Relaxed structures from a DFT study of the Lomer edge dislocation in AlAs (F-43m)

They can include metastable forms and reference structures, such as a clean host or a free molecule. Learned potentials proposed many of the starting structures, and made any amorphous part.

A clean dipole's atoms and cell (140 Al and 140 As atoms), relaxed in r2SCAN:
280
Lattice="20.6701 -20.1617 -1.9422 19.2821 20.1617 2.1315 0 0 8.0323" pbc="T T T"
Al 9.29 -2.354 -0.111
As 7.059 -6.503 0.039
Al 29.63 -2.358 0.04
Al 5.47 -2.155 0.014
As 3.525 -0.703 0.01
As 7.502 -0.733 -0.02
Al 20.386 -19.457 0.075
As 22.457 -18.02 0.082
Al 16.847 -13.738 0.088
Al 20.842 -13.732 0.085
Al 24.851 -13.721 0.078
As 14.933 -12.254 0.114
As 18.866 -12.315 0.094
As 22.868 -12.268 0.086
As 26.904 -12.279 0.076
Al 12.976 -8.071 0.095
Al 16.912 -8.105 0.114
Al 8.956 -8.004 0.067
Al 20.867 -7.988 0.102
Al 28.959 -7.892 0.094
Al 24.873 -7.848 0.083
As 10.971 -6.74 0.075
As 14.942 -6.704 0.124
As 18.835 -6.621 0.124
As 31.065 -6.52 0.102
As 22.8 -6.445 0.092
As 26.9 -6.345 0.082
Al 12.77 -2.733 0.149
Al 20.225 -2.217 0.113
Al 24.285 -1.938 0.06
As 18.152 -0.765 0.113
As 22.022 -0.621 0.106
Al 16.573 -2.555 0.191
Al 33.396 -2.164 0.174
Al 37.42 -2.17 0.19
As 31.4 -0.657 0.164
As 35.449 -0.721 0.184
As 14.616 -1.212 0.333
As 11.244 -0.106 1.895
As 9.92 1.995 1.936
Al 10.915 -5.357 2.046
Al 7.167 -5.064 2.012
As 9.165 -3.701 1.95
As 5.278 -3.561 2.032
Al 7.799 0.62 2.021
Al 3.763 0.706 2.024
Al 25.243 1.128 1.99
As 5.846 2.114 2.022
Al 8.233 6.368 2.007
As 10.338 7.741 2.046
Al 18.657 -16.604 2.081
Al 22.673 -16.593 2.087
As 16.708 -15.165 2.086
As 20.701 -15.159 2.09
As 24.738 -15.156 2.087
Al 14.957 -10.866 2.119
Al 18.926 -10.902 2.106
Al 22.918 -10.824 2.096
Al 26.922 -10.818 2.089
Al 11.007 -10.692 2.095
As 16.955 -9.489 2.121
As 13.027 -9.407 2.108
As 20.907 -9.422 2.107
As 28.973 -9.377 2.103
As 24.92 -9.318 2.092
Al 14.831 -5.349 2.133
Al 31.138 -5.066 2.103
Al 22.674 -4.978 2.092
Al 26.807 -4.854 2.083
As 20.529 -3.637 2.124
As 29.084 -3.592 2.06
As 24.614 -3.417 2.077
Al 17.456 0.585 2.12
Al 21.438 0.761 2.119
As 15.205 1.993 2.148
As 19.266 2.189 2.137
As 23.139 2.49 2.117
Al 12.374 6.183 2.063
Al 16.474 6.363 2.135
Al 20.436 6.617 2.145
As 14.37 7.724 2.093
As 18.375 7.946 2.139
Al 12.402 12.149 2.068
Al 16.409 12.201 2.113
Al 20.405 12.309 2.144
As 14.413 13.649 2.1
As 18.406 13.703 2.13
Al 20.764 18.016 2.142
As 18.798 19.446 2.138
Al 18.719 -5.247 2.156
As 12.848 -4.002 2.185
As 16.71 -3.869 2.22
As 33.206 -3.608 2.168
Al 13.726 0.081 2.207
Al 35.595 0.71 2.197
Al 31.459 0.764 2.214
As 37.685 2.133 2.207
As 33.593 2.163 2.198
As 27.051 2.76 2.224
Al 24.324 6.814 2.18
Al 28.321 6.851 2.217
As 30.337 8.123 2.221
As 22.318 8.154 2.158
As 26.299 8.176 2.196
Al 24.331 12.318 2.168
As 22.394 13.77 2.152
As 29.609 2.542 2.293
Al 32.195 6.572 2.266
As 7.071 -6.473 4.025
Al 9.655 -2.387 3.993
Al 5.603 -2.151 4.037
Al 29.384 -2.112 4.021
As 7.739 -0.799 4.041
As 3.614 -0.721 4.031
Al 6.055 3.544 4.026
As 8.19 4.901 3.995
Al 20.442 -19.46 4.09
As 18.489 -18.021 4.092
As 22.5 -18.019 4.093
Al 16.837 -13.75 4.103
Al 20.836 -13.735 4.103
Al 24.847 -13.722 4.098
As 14.926 -12.267 4.117
As 18.857 -12.321 4.111
As 22.862 -12.268 4.104
As 26.909 -12.289 4.092
Al 16.922 -8.109 4.131
Al 8.973 -7.974 4.085
Al 12.959 -8.044 4.108
Al 20.894 -7.996 4.119
Al 28.957 -7.889 4.11
Al 24.881 -7.842 4.098
As 10.97 -6.672 4.093
As 14.954 -6.71 4.133
As 18.863 -6.645 4.149
As 31.05 -6.497 4.124
As 22.818 -6.435 4.103
As 26.911 -6.338 4.095
Al 20.015 -2.23 4.123
Al 24.006 -2.058 4.101
As 17.884 -0.786 4.147
As 21.801 -0.644 4.144
As 25.283 -0.037 4.127
Al 10.194 3.341 4.075
Al 18.788 3.585 4.139
Al 22.652 3.844 4.123
As 12.425 4.665 4.065
As 20.598 5.2 4.136
Al 10.325 9.227 4.058
Al 14.369 9.204 4.101
Al 18.375 9.382 4.143
As 12.357 10.693 4.082
As 16.335 10.755 4.124
Al 14.53 15.092 4.112
Al 18.549 15.131 4.14
As 16.571 16.559 4.133
Al 12.225 -2.665 4.163
Al 16.202 -2.484 4.197
Al 37.453 -2.169 4.195
Al 33.418 -2.145 4.166
As 31.451 -0.678 4.195
As 35.485 -0.725 4.198
Al 14.683 3.347 4.164
Al 33.952 3.589 4.21
Al 26.491 4.166 4.171
As 16.621 4.908 4.154
As 24.444 5.428 4.155
Al 22.323 9.516 4.176
Al 26.26 9.531 4.198
As 28.278 10.821 4.216
As 20.323 10.897 4.156
As 24.29 10.933 4.173
Al 22.538 15.179 4.163
As 20.573 16.598 4.151
As 14.109 -1.161 4.278
As 32.108 5.139 4.258
As 28.386 5.565 4.258
Al 30.053 3.848 4.365
Al 27.587 -0.503 4.578
As 9.095 -3.789 5.983
As 5.26 -3.569 6.038
Al 3.804 0.71 6.032
Al 7.932 0.705 6.01
As 10.151 1.846 5.972
As 5.895 2.107 6.021
Al 8.237 6.348 6.024
Al 18.667 -16.604 6.107
Al 22.682 -16.599 6.106
As 16.72 -15.164 6.115
As 20.711 -15.163 6.111
As 24.75 -15.166 6.104
Al 14.947 -10.878 6.126
Al 18.923 -10.9 6.119
Al 22.916 -10.823 6.113
Al 26.922 -10.818 6.102
Al 11.011 -10.691 6.114
As 16.945 -9.495 6.138
As 13.028 -9.405 6.112
As 20.906 -9.422 6.126
As 28.973 -9.377 6.117
As 24.92 -9.317 6.104
Al 10.918 -5.353 6.135
Al 14.84 -5.364 6.145
Al 18.717 -5.231 6.142
Al 7.111 -5.121 6.059
Al 31.128 -5.054 6.138
Al 22.666 -4.99 6.119
Al 26.81 -4.863 6.106
As 12.873 -4.008 6.132
As 20.534 -3.629 6.125
As 29.065 -3.569 6.053
As 24.61 -3.441 6.107
Al 12.393 6.177 6.078
Al 16.503 6.377 6.145
As 10.343 7.729 6.061
As 14.386 7.723 6.106
As 18.409 7.945 6.148
Al 12.394 12.163 6.088
Al 16.403 12.203 6.134
As 14.409 13.654 6.123
As 18.398 13.707 6.149
As 16.702 -3.854 6.166
As 33.188 -3.586 6.178
Al 17.293 0.558 6.172
Al 21.208 0.725 6.161
Al 35.73 0.698 6.209
Al 31.756 0.784 6.192
Al 24.803 1.239 6.199
As 14.965 1.888 6.192
As 19.078 2.173 6.152
As 33.812 2.166 6.219
As 22.762 2.524 6.169
As 26.457 2.937 6.218
Al 20.467 6.598 6.153
Al 24.375 6.752 6.197
Al 28.304 6.901 6.241
As 22.362 8.113 6.175
As 30.342 8.13 6.237
As 26.283 8.195 6.212
Al 20.395 12.313 6.161
Al 24.348 12.328 6.17
As 22.393 13.761 6.167
Al 20.815 18.018 6.157
As 18.839 19.443 6.155
Al 32.182 6.562 6.253
Al 13.587 -0.147 6.442
As 30.023 2.425 6.405
Al 27.958 1.099 6.473
As 11.27 -0.872 7.591
Al 10.202 3.348 7.888
As 25.892 -0.09 8.007
Al 6.07 3.53 8.033
As 8.195 4.902 8.036
As 12.428 4.67 8.09
Al 10.325 9.226 8.069
Al 14.371 9.2 8.114
As 12.36 10.689 8.09
As 16.34 10.748 8.137
Al 14.516 15.105 8.132
As 16.558 16.571 8.149
Al 14.696 3.371 8.157
Al 18.781 3.583 8.167
Al 33.964 3.593 8.237
Al 22.619 3.872 8.192
As 16.628 4.924 8.154
As 20.573 5.216 8.176
As 24.437 5.433 8.238
As 28.382 5.553 8.222
Al 18.38 9.374 8.158
Al 22.332 9.521 8.171
Al 26.259 9.531 8.223
As 28.277 10.818 8.217
As 20.326 10.893 8.166
As 24.298 10.947 8.186
Al 18.535 15.137 8.157
Al 22.522 15.179 8.169
As 20.56 16.601 8.164
Al 30.133 3.922 8.32
Al 26.479 4.155 8.278
As 32.168 5.197 8.286
